Relaxed point defects in CaAl2O4 (Pnma)

Each is one defect in a periodic cell, named by the atoms that it adds and removes. Nearby atoms may have rearranged, and its site needn't be the most stable one. Unless it was free, the lattice is the bulk crystal's, which may come from another functional.

Ca in place of one O atom (Al32Ca17O63, charge -3, atomic moments summing to 0.7 μB), loosely relaxed in r2SCAN:
112
Lattice="-8.907 -5.734 0 8.907 -5.734 0 0 -5.734 10.3133" pbc="T T T"
O 1.016 -9.33 0.21
O -7.89 -6.439 0.209
O 1.007 -6.45 0.387
O 1.008 -3.585 0.386
O 3.756 -9.318 0.729
O -5.151 -6.451 0.729
O 3.79 -6.448 0.748
O 3.791 -3.587 0.747
Al -0.739 -9.335 1.061
Al -3.898 -7.894 1.116
Al 5.009 -7.875 1.117
Al -0.748 -6.472 1.123
Al 8.169 -6.434 1.061
Al -3.941 -5.018 1.115
Al 5.03 -5.017 1.127
Al -0.748 -3.564 1.123
O -2.649 -9.325 1.552
Ca -6.72 -7.881 1.612
Ca 2.187 -7.889 1.613
O -2.662 -6.461 1.565
O 6.259 -6.444 1.552
O -2.662 -3.574 1.565
Ca 2.048 -10.752 1.741
Ca 2.211 -5.018 1.679
O -0.299 -10.751 2.123
O -0.228 -7.877 2.219
O -0.227 -2.159 2.217
O -0.266 -5.018 2.266
O -4.627 -7.909 2.891
O 4.281 -7.86 2.891
O -4.643 -5.017 2.871
O 4.263 -5.017 2.929
Ca -2.179 -10.752 3.527
O 1.928 -9.198 3.51
Ca -2.304 -7.866 3.492
Ca 6.603 -7.902 3.493
O -6.978 -6.571 3.507
Ca -2.301 -5.017 3.525
O 1.828 -6.42 3.555
O 1.828 -3.616 3.555
Al 3.78 -9.303 4.024
Al -8.337 -7.897 3.977
Al 0.567 -7.874 3.98
Al -5.128 -6.465 4.023
Al 0.533 -5.018 4.005
Al -5.135 -9.336 4.076
Al 3.773 -6.431 4.076
O -0.729 -12.319 4.265
O -0.733 -9.186 4.269
O -0.713 -6.415 4.381
O -0.712 -3.621 4.381
Al 0.735 -10.751 4.636
O 5.511 -9.29 4.932
O -3.397 -6.478 4.932
O -3.395 -9.337 4.958
O 5.514 -6.43 4.96
O 3.586 -10.751 5.232
O -5.464 -10.751 5.338
O -5.394 -7.948 5.26
O 3.515 -7.818 5.261
O 0.684 -13.781 5.837
O 0.687 -7.722 5.837
O 0.678 -5.018 5.893
Al -0.719 -12.238 6.08
Al -0.737 -9.281 6.085
Al 5.192 -10.751 6.185
Al -3.717 -7.895 6.191
Al 5.191 -7.872 6.191
Al -3.789 -10.749 6.253
Al 8.363 -9.341 6.27
Al -0.544 -6.432 6.27
Ca 2.413 -12.338 6.528
Ca 2.41 -9.162 6.523
O -1.837 -13.649 6.708
O -1.839 -7.854 6.709
O -1.812 -5.018 6.722
Ca -6.636 -9.313 6.764
Ca 2.272 -6.456 6.764
O -2.144 -10.739 6.957
Ca 1.002 -10.751 7.202
O -4.323 -12.234 7.373
O 4.691 -12.178 7.357
O -4.327 -9.266 7.373
O 4.69 -9.323 7.356
O 0.222 -15.055 8.102
O 0.221 -6.449 8.102
O 0.146 -12.225 8.438
O 0.143 -9.279 8.439
Ca -2.143 -12.181 8.719
O -6.288 -10.751 8.729
Ca -2.145 -9.318 8.726
Ca 6.748 -9.308 8.69
Ca -2.159 -6.46 8.69
O 2.618 -13.612 8.795
O 2.619 -7.891 8.792
O 2.628 -10.752 8.957
Al -5.028 -12.195 9.16
Al 3.864 -12.172 9.168
Al -5.029 -9.308 9.161
Al 3.864 -9.331 9.167
Al 0.718 -13.646 9.324
Al -8.191 -10.752 9.256
Al 0.718 -7.858 9.323
O -3.779 -13.625 9.556
O -3.795 -10.751 9.556
Al 0.667 -10.752 9.577
O 5.148 -10.751 9.553
O -3.78 -7.877 9.557
O 7.878 -10.752 10.05
O -1.043 -13.656 10.176
O -1.072 -10.752 10.249
O -1.042 -7.847 10.177

Ca in place of one Al atom (Al31Ca17O64, charge -1), loosely relaxed in r2SCAN:
112
Lattice="-8.907 -5.734 0 8.907 -5.734 0 0 -5.734 10.3133" pbc="T T T"
O 1.008 -9.316 0.184
O -7.899 -6.453 0.184
O 1.002 -6.444 0.203
O 1.003 -3.591 0.203
O 3.766 -9.313 0.741
O -5.141 -6.455 0.742
O 3.768 -6.439 0.736
O 3.768 -3.596 0.737
Al -0.755 -9.32 1.029
Al 8.153 -6.45 1.029
Al -3.895 -7.895 1.143
Al 5.012 -7.874 1.142
Al -0.731 -6.453 1.061
Al -3.905 -5.017 1.146
Al 5.014 -5.018 1.15
Al -0.73 -3.583 1.061
O 6.259 -6.453 1.55
Ca 2.145 -10.752 1.585
O -2.649 -9.318 1.551
Ca -6.742 -7.917 1.576
Ca 2.165 -7.851 1.576
O -2.644 -6.447 1.563
Ca 2.154 -5.018 1.618
O -2.643 -3.588 1.563
O -0.334 -10.752 2.086
O -0.241 -7.876 2.215
O -0.241 -5.018 2.22
O -0.241 -2.16 2.215
O -4.615 -7.923 2.925
O 4.292 -7.846 2.924
O -4.671 -5.018 2.924
O 4.246 -5.017 2.935
O 1.98 -9.046 3.463
Ca -2.294 -7.875 3.542
Ca 6.613 -7.894 3.542
O -6.927 -6.724 3.463
Ca -2.29 -5.017 3.543
Ca -2.202 -10.753 3.577
O 1.82 -6.401 3.582
O 1.82 -3.634 3.582
Ca 0.776 -10.752 4.044
Al -8.348 -7.926 4.006
Al 0.559 -7.844 4.006
Al 0.561 -5.018 4.02
Al -5.158 -9.331 4.097
Al 3.746 -9.273 4.063
Al -5.162 -6.496 4.063
Al 3.749 -6.439 4.096
O -0.681 -6.424 4.423
O -0.68 -3.611 4.422
O -0.749 -12.337 4.492
O -0.75 -9.167 4.492
O -3.428 -9.325 4.969
O 5.459 -9.329 4.959
O -3.448 -6.44 4.959
O 5.478 -6.445 4.969
O 3.365 -10.751 5.303
O -5.459 -10.752 5.363
O -5.449 -7.901 5.362
O 3.457 -7.867 5.362
O 0.711 -13.639 5.917
O 0.71 -7.865 5.917
O 0.696 -5.018 5.912
Al -3.722 -10.752 6.222
O 0.624 -10.753 6.186
Al 5.157 -10.751 6.201
Al -3.729 -7.891 6.215
Al 5.177 -7.878 6.215
Al -0.568 -12.202 6.332
Al -0.567 -9.303 6.332
Al 8.366 -9.322 6.303
Al -0.541 -6.447 6.303
O -1.816 -5.018 6.729
O -1.827 -13.641 6.763
Ca 2.289 -12.198 6.79
O -1.855 -10.752 6.769
Ca -6.602 -9.325 6.768
Ca 2.289 -9.307 6.79
O -1.826 -7.863 6.762
Ca 2.304 -6.445 6.768
O -4.233 -12.189 7.391
O 4.663 -12.177 7.37
O -4.232 -9.315 7.391
O 4.663 -9.325 7.37
O 0.232 -15.054 8.085
O 0.196 -12.224 8.139
O 0.196 -9.278 8.139
O 0.231 -6.449 8.085
O 2.638 -13.617 8.747
Ca -2.168 -12.187 8.714
O -6.269 -10.751 8.746
O 2.627 -10.752 8.741
Ca -2.168 -9.317 8.714
Ca 6.737 -9.318 8.684
O 2.638 -7.887 8.747
Ca -2.17 -6.451 8.684
Al -5.009 -12.187 9.174
Al 3.898 -12.18 9.174
Al -8.202 -10.751 9.24
Al -5.008 -9.316 9.173
Al 3.898 -9.324 9.174
Al 0.709 -13.627 9.261
Al 0.702 -10.751 9.255
Al 0.709 -7.876 9.261
O -3.776 -13.624 9.568
O -3.775 -10.752 9.576
O 5.13 -10.752 9.561
O -3.776 -7.88 9.568
O 7.872 -10.752 10.031
O -1.032 -13.624 10.113
O -1.031 -10.752 10.118
O -1.033 -7.88 10.113

Al in place of one O atom (Al33Ca16O63, charge +1), loosely relaxed in r2SCAN:
112
Lattice="-8.907 -5.734 0 8.907 -5.734 0 0 -5.734 10.3133" pbc="T T T"
O 1.054 -9.313 0.196
O -7.853 -6.458 0.196
O 1.146 -6.435 0.193
O 1.147 -3.601 0.193
O 3.784 -9.31 0.745
O -5.123 -6.46 0.745
O 3.849 -6.442 0.791
O 3.849 -3.594 0.792
Al -0.663 -6.438 1.008
Al -0.661 -3.598 1.007
Al -0.684 -9.315 1.08
Al 8.221 -6.456 1.08
Al -3.895 -5.018 1.132
Al -3.865 -7.877 1.173
Al 5.042 -7.893 1.173
Al 5.077 -5.018 1.174
O -2.615 -6.44 1.548
O -2.615 -3.597 1.548
Ca 2.171 -10.752 1.623
O -2.587 -9.309 1.613
Ca -6.702 -7.879 1.615
Ca 2.204 -7.891 1.614
O 6.32 -6.462 1.613
Ca 2.24 -5.018 1.826
O -0.188 -10.753 2.231
O -0.175 -7.864 2.21
O -0.199 -5.018 2.153
O -0.174 -2.172 2.21
O -4.689 -5.019 2.931
O -4.661 -7.88 2.955
O 4.246 -7.891 2.955
O 4.267 -5.018 2.979
Ca -2.29 -10.753 3.55
Ca -2.308 -5.017 3.513
O 1.819 -12.183 3.6
O 1.819 -9.321 3.601
Ca -2.288 -7.868 3.551
Ca 6.619 -7.902 3.55
O 1.833 -6.449 3.599
O 1.834 -3.587 3.6
Al 0.558 -10.752 4.019
Al -8.336 -7.901 3.982
Al 0.57 -7.87 3.981
Al 0.532 -5.018 4.014
Al -5.145 -9.309 4.13
Al 3.727 -9.329 4.109
Al 3.761 -6.462 4.13
Al -5.179 -6.442 4.109
O -0.689 -12.19 4.381
O -0.688 -9.315 4.38
O -0.686 -6.43 4.375
O -0.685 -3.606 4.375
O -3.419 -9.325 4.987
O 5.452 -9.34 4.951
O -3.455 -6.43 4.95
O 5.487 -6.447 4.987
O -5.463 -10.752 5.374
O 3.413 -10.752 5.38
O -5.463 -7.882 5.37
O 3.444 -7.89 5.37
O 0.675 -13.648 5.85
O 0.674 -7.857 5.849
O 0.687 -5.018 5.878
O 0.602 -10.753 5.968
Al -0.641 -12.295 6.211
Al -3.758 -10.752 6.241
Al 5.186 -10.752 6.215
Al -0.641 -9.21 6.211
Al -3.738 -7.862 6.209
Al 5.169 -7.909 6.209
Al 8.356 -9.344 6.264
Al -0.552 -6.426 6.264
O -1.867 -13.682 6.641
O -1.866 -7.823 6.64
O -1.797 -5.018 6.72
Ca 2.264 -12.195 6.773
O -1.798 -10.753 6.824
Ca -6.62 -9.32 6.759
Ca 2.262 -9.31 6.772
Ca 2.286 -6.451 6.758
O -4.244 -12.202 7.392
O 4.708 -12.166 7.402
O -4.244 -9.303 7.392
O 4.707 -9.339 7.402
O -0.044 -12.453 7.972
O -0.046 -9.051 7.971
O 0.25 -15.08 8.08
O 0.249 -6.425 8.08
Al 0.048 -10.752 8.384
O 2.637 -13.591 8.723
Ca -2.276 -12.25 8.712
O -6.27 -10.753 8.738
Ca -2.275 -9.255 8.712
Ca 6.854 -9.321 8.687
O 2.637 -7.913 8.724
Ca -2.054 -6.45 8.688
Al 0.734 -13.644 9.249
Al -5.042 -12.188 9.18
Al 4.088 -12.177 9.201
Al -5.043 -9.318 9.181
Al 4.088 -9.328 9.202
Al 0.733 -7.861 9.248
Al -8.154 -10.752 9.26
Al 1.968 -10.752 9.538
O -3.742 -13.632 9.596
O -3.797 -10.753 9.564
O 5.31 -10.753 9.617
O -3.743 -7.873 9.596
O -1.016 -10.753 9.955
O -0.968 -13.609 10.135
O 7.944 -10.753 10.13
O -0.969 -7.896 10.135

Al in place of one O atom (Al33Ca16O63, charge +3), loosely relaxed in r2SCAN:
112
Lattice="-8.907 -5.734 0 8.907 -5.734 0 0 -5.734 10.3133" pbc="T T T"
O 1.009 -9.32 0.206
O 1.021 -6.456 0.2
O -7.898 -6.449 0.206
O 1.022 -3.582 0.201
O 3.777 -6.451 0.747
O 3.778 -3.586 0.746
O 3.794 -9.326 0.77
O -5.114 -6.445 0.771
Al -0.751 -9.311 1.027
Al 8.156 -6.46 1.026
Al -3.876 -7.892 1.121
Al 5.033 -7.878 1.122
Al -0.707 -6.45 1.065
Al -3.862 -5.018 1.12
Al 5 -5.019 1.118
Al -0.707 -3.588 1.064
Ca 2.16 -10.749 1.538
O -2.645 -9.317 1.556
Ca -6.743 -7.89 1.586
Ca 2.166 -7.881 1.589
O 6.263 -6.454 1.557
O -2.628 -6.449 1.597
Ca 2.162 -5.021 1.606
O -2.628 -3.59 1.596
O -0.338 -10.753 2.167
O -0.216 -7.902 2.241
O -0.204 -5.018 2.237
O -0.216 -2.134 2.24
O -4.633 -7.931 2.915
O 4.276 -7.84 2.914
O 4.196 -5.018 2.938
O -4.684 -5.018 3.014
Ca -2.481 -10.753 3.516
Ca -2.26 -7.895 3.524
Ca 6.646 -7.874 3.523
Ca -2.222 -5.019 3.523
O 1.74 -12.095 3.596
O 1.741 -9.41 3.596
O 1.825 -6.476 3.593
O 1.826 -3.559 3.592
Al 0.125 -10.752 3.849
Al 3.992 -9.169 4.045
Al -8.371 -7.921 4.025
Al 0.537 -7.85 4.025
Al -4.914 -6.599 4.047
Al 0.574 -5.018 4.024
Al -5.198 -9.339 4.109
Al 3.709 -6.433 4.109
O -0.761 -12.186 4.436
O -0.761 -9.317 4.436
O -0.676 -6.451 4.432
O -0.677 -3.585 4.432
Al 2.241 -10.752 4.701
O 5.505 -9.368 4.996
O -3.452 -9.307 4.968
O 5.456 -6.463 4.968
O -3.402 -6.403 4.996
O 3.461 -7.923 5.339
O -5.447 -7.848 5.338
O -5.472 -10.753 5.361
O 0.817 -10.752 5.776
O 0.695 -13.595 5.89
O 0.696 -7.91 5.89
O 0.707 -5.018 5.902
Al -3.724 -10.752 6.232
Al -0.567 -12.226 6.321
Al 5.34 -10.752 6.307
Al -0.568 -9.276 6.322
Al 8.386 -9.32 6.318
Al -3.706 -7.903 6.252
Al 5.201 -7.866 6.251
Al -0.519 -6.45 6.318
O -1.808 -13.627 6.738
O -1.749 -10.751 6.716
O -1.809 -7.876 6.741
Ca -6.596 -9.33 6.773
Ca 2.311 -6.443 6.773
O -1.767 -5.019 6.767
Ca 2.317 -12.282 6.954
Ca 2.318 -9.222 6.954
O -4.217 -12.183 7.386
O 4.686 -12.165 7.368
O -4.218 -9.321 7.385
O 4.687 -9.339 7.368
O 0.253 -15.039 8.086
O 0.245 -12.174 8.077
O 0.246 -9.329 8.078
O 0.253 -6.465 8.087
Ca -2.148 -12.178 8.717
Ca -2.149 -9.327 8.717
Ca 6.772 -9.309 8.711
Ca -2.137 -6.461 8.714
O 2.656 -13.63 8.778
O -6.258 -10.752 8.752
O 2.651 -10.754 8.757
O 2.656 -7.874 8.778
Al -4.995 -12.179 9.183
Al 3.933 -12.181 9.207
Al -8.181 -10.751 9.244
Al -4.994 -9.325 9.183
Al 3.931 -9.324 9.206
Al 0.721 -13.626 9.273
Al 0.721 -10.752 9.274
Al 0.722 -7.879 9.274
O -3.759 -13.62 9.566
O -3.757 -10.753 9.571
O 5.152 -10.751 9.566
O -3.758 -7.885 9.567
O -1.015 -13.613 10.122
O -1.008 -10.753 10.129
O 7.892 -10.752 10.08
O -1.014 -7.893 10.121

Al in place of one O atom (Al33Ca16O63, charge +5), loosely relaxed in r2SCAN:
112
Lattice="-8.907 -5.734 0 8.907 -5.734 0 0 -5.734 10.3133" pbc="T T T"
O 1.259 -6.26 0.084
O 1.26 -3.774 0.081
O 1.033 -9.306 0.183
O -7.874 -6.465 0.184
O 3.841 -6.228 0.463
O 3.841 -3.809 0.463
O 3.776 -9.285 0.721
O -5.131 -6.486 0.721
Al -0.679 -9.314 1.063
Al 5.074 -7.95 1.149
Al -3.833 -7.821 1.149
Al 8.228 -6.457 1.063
Al -0.808 -6.449 1.13
Al -0.811 -3.586 1.131
Al -3.913 -5.019 1.159
Al 5.051 -5.018 1.363
O -2.667 -9.324 1.54
O 6.24 -6.447 1.539
Ca 2.169 -10.752 1.611
Ca -6.735 -7.883 1.617
Ca 2.172 -7.89 1.616
O -2.64 -6.446 1.599
O -2.64 -3.591 1.599
O -0.216 -10.752 2.201
O -0.188 -7.853 2.208
O -0.236 -5.018 2.243
Ca 2.044 -5.017 2.151
O -0.189 -2.183 2.208
O -4.69 -7.943 2.872
O 4.217 -7.828 2.871
O -4.673 -5.019 2.912
O 4.196 -5.018 2.946
O 1.84 -12.19 3.575
Ca -2.224 -10.752 3.618
O 1.84 -9.314 3.575
Ca -2.274 -7.892 3.562
Ca 6.632 -7.878 3.562
Ca -2.319 -5.018 3.565
O 1.806 -6.48 3.69
O 1.807 -3.557 3.691
Al 0.587 -10.752 4
Al -8.342 -7.874 4.036
Al 0.564 -7.897 4.037
Al 3.749 -9.322 4.082
Al -5.159 -6.448 4.083
Al -5.136 -9.292 4.159
Al 3.771 -6.479 4.159
Al 0.439 -5.018 4.161
O -0.658 -12.191 4.389
O -0.659 -9.315 4.389
O -0.699 -6.455 4.433
O -0.699 -3.58 4.433
O 5.489 -9.309 4.943
O -3.417 -6.462 4.943
O -3.41 -9.324 4.958
O 5.497 -6.447 4.958
O -5.435 -10.752 5.361
O 3.487 -10.752 5.36
O -5.421 -7.87 5.36
O 3.486 -7.901 5.359
O 0.685 -13.612 5.91
O 0.679 -10.753 5.89
O 0.684 -7.892 5.91
O 0.677 -5.018 5.952
Al -3.718 -10.752 6.227
Al 5.251 -10.752 6.184
Al -3.665 -7.898 6.192
Al 5.241 -7.872 6.192
Al -0.563 -12.186 6.265
Al -0.563 -9.319 6.265
Al 8.366 -9.306 6.301
Al -0.541 -6.465 6.301
Ca 2.276 -9.324 6.65
O -1.791 -13.605 6.731
Ca 2.276 -12.181 6.65
O -1.806 -10.753 6.731
Ca -6.602 -9.322 6.728
O -1.791 -7.9 6.732
Ca 2.305 -6.449 6.728
O -1.789 -5.018 6.756
O -4.212 -12.195 7.395
O 4.841 -12.181 7.405
O -4.212 -9.31 7.395
O 4.841 -9.324 7.405
O 0.245 -15.045 8.094
O 0.216 -12.181 8.087
O 0.215 -9.324 8.086
O 0.245 -6.461 8.095
O 3.022 -10.752 8.534
O 2.653 -13.654 8.677
Ca -2.191 -12.182 8.665
O -6.261 -10.752 8.736
Ca -2.191 -9.323 8.664
Ca 6.893 -9.26 8.667
O 2.654 -7.85 8.676
Ca -2.014 -6.51 8.667
Al 3.981 -12.489 8.928
Al 3.981 -9.016 8.927
Al 0.753 -13.635 9.21
Al -5.011 -12.107 9.161
Al -8.15 -10.753 9.238
Al 0.355 -10.752 9.163
Al -5.01 -9.398 9.162
Al 0.754 -7.871 9.212
O -3.705 -13.612 9.588
O -3.765 -10.753 9.589
O -3.705 -7.894 9.588
O -0.927 -13.536 10.132
O 7.835 -10.752 10.102
O -0.928 -7.969 10.133
O -1.081 -10.752 10.183
Al 2.599 -10.752 10.176

Al in place of one O atom (Al33Ca16O63, charge -1), loosely relaxed in r2SCAN:
112
Lattice="-8.907 -5.734 0 8.907 -5.734 0 0 -5.734 10.3133" pbc="T T T"
O 1.126 -6.447 0.137
O 1.023 -9.317 0.219
O -7.892 -6.419 0.238
O 0.977 -3.441 0.313
O 3.769 -9.307 0.753
O -5.13 -6.431 0.771
O 3.844 -6.429 0.81
O 3.89 -3.536 0.882
Al -0.681 -6.435 1.027
Al -0.697 -9.305 1.086
Al 8.188 -6.43 1.096
Al -3.914 -4.999 1.149
Al -0.704 -3.539 1.061
Al -3.868 -7.854 1.201
Al 5.015 -7.872 1.174
Al 5.054 -5.012 1.187
Ca 2.155 -10.73 1.639
O -2.57 -9.293 1.641
Ca 2.193 -7.858 1.6
Ca -6.723 -7.845 1.637
O -2.626 -6.43 1.578
O 6.298 -6.447 1.645
O -2.639 -3.58 1.581
Ca 2.175 -4.953 1.655
O -0.176 -7.854 2.218
O -0.222 -5.015 2.183
O -0.205 -10.739 2.255
O -0.247 -2.121 2.269
O -4.697 -5.007 2.947
O -4.658 -7.854 2.973
O 4.229 -7.895 2.961
O 4.249 -5.014 2.977
Ca -2.296 -5.015 3.524
O 1.813 -12.179 3.617
Ca -2.285 -10.751 3.562
O 1.823 -9.319 3.594
Ca -2.264 -7.874 3.554
Ca 6.606 -7.891 3.569
O 1.833 -6.442 3.576
O 1.821 -3.575 3.591
Al 0.559 -10.748 4.044
Al -8.362 -7.888 4.01
Al 0.587 -7.879 4.005
Al 0.554 -5.02 4.003
Al -5.152 -9.314 4.109
Al 3.714 -9.326 4.138
Al 3.74 -6.457 4.113
Al -5.163 -6.441 4.122
O -0.696 -12.181 4.418
O -0.673 -9.31 4.397
O -0.665 -6.445 4.385
O -0.685 -3.607 4.389
O 5.461 -9.339 4.947
O -3.425 -6.437 4.916
O -3.419 -9.326 4.952
O 5.469 -6.459 4.966
O -5.46 -10.762 5.364
O 3.443 -10.769 5.401
O -5.438 -7.898 5.364
O 3.44 -7.903 5.38
O 0.656 -13.653 5.879
O 0.636 -10.751 5.942
O 0.703 -7.882 5.88
O 0.695 -5.033 5.876
Al -3.74 -10.763 6.22
Al 5.22 -10.757 6.21
Al -3.687 -7.893 6.179
Al 5.169 -7.91 6.216
Al -0.63 -12.23 6.265
Al -0.585 -9.272 6.253
Al 8.348 -9.342 6.278
Al -0.53 -6.451 6.265
O -1.815 -7.864 6.626
O -1.863 -13.662 6.655
Ca 2.273 -12.265 6.748
O -1.849 -10.754 6.734
Ca -6.622 -9.358 6.743
O -1.781 -5.021 6.696
Ca 2.297 -6.481 6.78
Ca 2.307 -9.368 6.936
O 4.897 -12.223 7.341
O -4.234 -12.197 7.385
O -4.217 -9.327 7.37
O 4.75 -9.332 7.401
O -0.07 -12.354 8.027
O -0.039 -9.131 8.04
O 0.184 -15.098 8.082
O 0.234 -6.432 8.094
O 2.532 -13.886 8.646
Ca -2.274 -12.224 8.697
O -6.283 -10.784 8.75
Ca -2.266 -9.272 8.685
Ca 6.805 -9.307 8.698
Ca -2.007 -6.436 8.678
Al 0.21 -10.727 8.775
O 2.594 -7.749 8.75
Al 4.227 -12.208 9.061
Al 0.733 -13.667 9.223
Al -5.062 -12.174 9.193
Al 2.346 -11.012 9.245
Al -5.082 -9.348 9.167
Al -8.165 -10.75 9.271
Al 4.006 -9.293 9.285
Al 0.737 -7.861 9.311
O -3.763 -13.604 9.611
O -3.806 -10.746 9.574
O 5.347 -10.748 9.647
O -3.745 -7.908 9.592
O -0.979 -16.468 10.146
O -0.991 -13.602 10.144
O -1.071 -10.745 10.056
O -1.048 -7.844 10.153

Al in place of one O atom (Al33Ca16O63, charge -3), loosely relaxed in r2SCAN:
112
Lattice="-8.907 -5.734 0 8.907 -5.734 0 0 -5.734 10.3133" pbc="T T T"
O 0.998 -9.349 0.233
O -7.908 -6.424 0.232
O 0.887 -6.66 0.303
O 0.888 -3.378 0.305
O 3.76 -9.329 0.763
O -5.146 -6.438 0.765
O 3.901 -6.497 0.862
O 3.899 -3.533 0.858
Al -0.731 -9.33 1.082
Al -0.748 -6.5 1.074
Al 8.175 -6.442 1.083
Al -3.929 -5.016 1.149
Al -0.748 -3.538 1.074
Al -3.88 -7.871 1.186
Al 5.028 -7.896 1.186
Al 5.041 -5.016 1.197
Ca 2.129 -5.018 1.251
Ca 2.139 -10.752 1.635
Ca -6.731 -7.896 1.619
Ca 2.176 -7.873 1.617
O -2.649 -6.448 1.594
O -2.65 -3.588 1.594
O -2.591 -9.317 1.665
O 6.318 -6.455 1.668
O -0.253 -5.019 2.191
O -0.213 -10.753 2.258
O -0.262 -7.919 2.272
O -0.261 -2.12 2.273
O -4.684 -5.018 2.923
O -4.658 -7.856 2.958
O 4.249 -7.914 2.959
O 4.256 -5.016 2.965
Ca -2.278 -5.018 3.534
O 1.819 -12.183 3.601
Ca -2.277 -10.753 3.563
O 1.819 -9.322 3.601
Ca -2.278 -7.891 3.566
Ca 6.629 -7.881 3.567
O 1.827 -6.466 3.562
O 1.827 -3.571 3.563
Al 0.599 -5.019 3.937
Al 0.55 -10.753 4.042
Al -8.352 -7.889 4.005
Al 0.555 -7.883 4.004
Al -5.171 -9.324 4.076
Al 3.759 -9.326 4.104
Al -5.148 -6.445 4.104
Al 3.736 -6.445 4.075
O -0.682 -12.187 4.42
O -0.682 -9.319 4.42
O -0.668 -6.438 4.377
O -0.668 -3.601 4.378
O -3.422 -9.328 4.945
O 5.491 -9.33 4.908
O -3.415 -6.441 4.906
O 5.484 -6.442 4.945
O -5.46 -10.753 5.346
O 3.477 -10.753 5.336
O -5.422 -7.906 5.334
O 3.483 -7.865 5.335
O 0.672 -13.651 5.875
O 0.638 -10.754 5.913
O 0.674 -7.855 5.874
O 0.712 -5.021 5.851
Al -3.733 -10.751 6.204
Al 5.209 -10.751 6.228
Al -3.684 -7.888 6.184
Al 5.222 -7.88 6.183
Al -0.58 -12.207 6.291
Al -0.58 -9.3 6.291
Al 8.37 -9.335 6.258
Al -0.535 -6.438 6.255
O -1.812 -13.629 6.626
O -1.81 -7.877 6.628
Ca 2.314 -12.257 6.721
O -1.853 -10.752 6.716
Ca 2.31 -9.26 6.713
O -1.762 -5.019 6.668
Ca -6.611 -9.325 6.757
Ca 2.299 -6.45 6.76
O 4.916 -12.237 7.341
O 4.909 -9.263 7.341
O -4.218 -12.174 7.364
O -4.218 -9.327 7.364
O 0.194 -15.092 8.08
O -0.048 -12.325 8.079
O -0.045 -9.183 8.08
O 0.204 -6.419 8.08
O 2.529 -13.877 8.693
Ca -2.248 -12.214 8.685
O -6.283 -10.754 8.745
Ca -2.249 -9.29 8.686
Ca 6.833 -9.323 8.67
O 2.549 -7.642 8.704
Ca -2.063 -6.449 8.666
Al 2.5 -10.757 8.803
Al 0.334 -10.754 9.034
Al -5.073 -12.162 9.179
Al 4.12 -12.197 9.203
Al -5.078 -9.332 9.176
Al 4.088 -9.277 9.197
Al 0.724 -13.648 9.266
Al -8.175 -10.753 9.272
Al 0.727 -7.86 9.269
O -3.764 -13.572 9.592
O -3.811 -10.75 9.576
O -3.765 -7.928 9.592
O 5.382 -10.755 9.675
O -1.118 -10.752 10.114
O 7.92 -10.754 10.141
O -1.106 -13.676 10.152
O -1.105 -7.83 10.153

Al in place of one O atom (Al33Ca16O63, charge +2, atomic moments summing to 0.5 μB), loosely relaxed in r2SCAN:
112
Lattice="-8.907 -5.734 0 8.907 -5.734 0 0 -5.734 10.3133" pbc="T T T"
O 0.999 -9.32 0.204
O 1.021 -6.457 0.199
O -7.908 -6.45 0.205
O 1.021 -3.58 0.199
O 3.786 -9.32 0.777
O -5.122 -6.451 0.777
O 3.765 -6.453 0.751
O 3.766 -3.584 0.751
Al -0.767 -9.308 1.02
Al 8.14 -6.462 1.02
Al -3.888 -7.89 1.133
Al 5.019 -7.88 1.133
Al -0.716 -6.448 1.06
Al 4.991 -5.018 1.119
Al -0.715 -3.589 1.06
Al -3.878 -5.018 1.153
Ca 2.152 -10.752 1.537
O -2.661 -9.312 1.549
O 6.246 -6.459 1.548
Ca -6.755 -7.884 1.604
Ca 2.152 -7.887 1.604
O -2.632 -6.449 1.593
Ca 2.153 -5.018 1.607
O -2.632 -3.588 1.593
O -0.407 -10.752 2.151
O -0.248 -7.89 2.225
O -0.211 -5.019 2.233
O -0.248 -2.146 2.225
O -4.641 -7.922 2.941
O 4.266 -7.848 2.941
O 4.195 -5.018 2.937
O -4.654 -5.018 3.023
O 1.598 -12.072 3.494
Ca -2.467 -10.752 3.507
O 1.598 -9.432 3.493
Ca -2.267 -7.897 3.524
Ca 6.64 -7.872 3.524
Ca -2.234 -5.018 3.529
O 1.82 -6.477 3.588
O 1.82 -3.559 3.588
Al 0.158 -10.752 3.82
Al -8.386 -7.894 4.011
Al 0.521 -7.876 4.011
Al 0.568 -5.018 4.023
Al -5.189 -9.348 4.122
Al 3.997 -9.153 4.137
Al -4.91 -6.617 4.137
Al 3.718 -6.422 4.122
O -0.779 -12.176 4.441
O -0.779 -9.328 4.441
O -0.677 -6.454 4.429
O -0.678 -3.582 4.428
Al 2.314 -10.752 4.635
O -3.419 -9.328 4.974
O 5.544 -9.343 5.022
O -3.363 -6.428 5.022
O 5.488 -6.443 4.975
O -5.466 -10.752 5.368
O -5.41 -7.953 5.38
O 3.498 -7.817 5.38
O 0.847 -10.752 5.76
O 0.701 -13.597 5.878
O 0.702 -7.907 5.878
O 0.706 -5.018 5.9
Al -3.702 -10.752 6.229
Al -0.541 -12.21 6.312
Al 5.333 -10.753 6.307
Al -0.541 -9.293 6.312
Al 8.39 -9.314 6.313
Al -3.685 -7.928 6.263
Al 5.222 -7.842 6.264
Al -0.517 -6.456 6.314
O -1.731 -10.752 6.733
O -1.792 -13.617 6.753
Ca -6.592 -9.337 6.786
O -1.792 -7.888 6.754
Ca 2.315 -6.433 6.786
O -1.763 -5.018 6.773
Ca 2.341 -12.274 6.891
Ca 2.341 -9.23 6.891
O -4.189 -12.168 7.405
O 4.698 -12.174 7.375
O -4.189 -9.336 7.405
O 4.698 -9.33 7.375
O 0.256 -15.041 8.083
O 0.261 -12.176 8.073
O 0.261 -9.329 8.073
O 0.256 -6.464 8.084
Ca -2.141 -12.175 8.72
Ca -2.141 -9.329 8.72
Ca 6.763 -9.306 8.709
Ca -2.144 -6.464 8.709
O 2.661 -13.633 8.769
O -6.253 -10.752 8.762
O 2.656 -10.752 8.751
O 2.661 -7.871 8.769
Al -4.988 -12.178 9.193
Al 3.921 -12.185 9.204
Al -8.187 -10.752 9.245
Al -4.988 -9.326 9.192
Al 3.921 -9.32 9.204
Al 0.73 -13.622 9.264
Al 0.737 -10.752 9.261
Al 0.73 -7.883 9.265
O -3.762 -13.618 9.575
O -3.757 -10.752 9.597
O 5.142 -10.752 9.569
O -3.761 -7.886 9.575
O -1.015 -13.611 10.108
O -1.002 -10.753 10.121
O 7.883 -10.752 10.062
O -1.015 -7.894 10.108
